Relaxed crystal structures

Cu2RhO3 (C2/m), relaxed in r2SCAN:
{"group": "C2/m", "cell": {"a": 5.27, "b": 9.144, "c": 5.944, "beta": 107.4}, "sites": [["Cu", "2a", 0, 0, 0], ["Rh", "4g", 0, 0.3333, 0], ["Cu", "2d", 0, 0.5, 0.5], ["Cu", "4h", 0, 0.1719, 0.5], ["O", "4i", 0.3917, 0, 0.1793], ["O", "8j", 0.8944, 0.1669, 0.18]]}

CuVO3 (Im-3), relaxed in r2SCAN:
{"group": "Im-3", "cell": {"a": 7.217}, "sites": [["Cu", "2a", 0, 0, 0], ["Cu", "6b", 0, 0.5, 0.5], ["V", "8c", 0.25, 0.25, 0.25], ["O", "24g", 0, 0.3023, 0.1847]]}

CuRuO3 (Im-3), relaxed in r2SCAN:
{"group": "Im-3", "cell": {"a": 7.373}, "sites": [["Cu", "2a", 0, 0, 0], ["Cu", "6b", 0, 0.5, 0.5], ["Ru", "8c", 0.25, 0.25, 0.25], ["O", "24g", 0, 0.3102, 0.1739]]}

CuMnO3 (Im-3), relaxed in r2SCAN:
{"group": "Im-3", "cell": {"a": 7.136}, "sites": [["Cu", "2a", 0, 0, 0], ["Cu", "6b", 0, 0.5, 0.5], ["Mn", "8c", 0.25, 0.25, 0.25], ["O", "24g", 0, 0.3038, 0.1806]]}
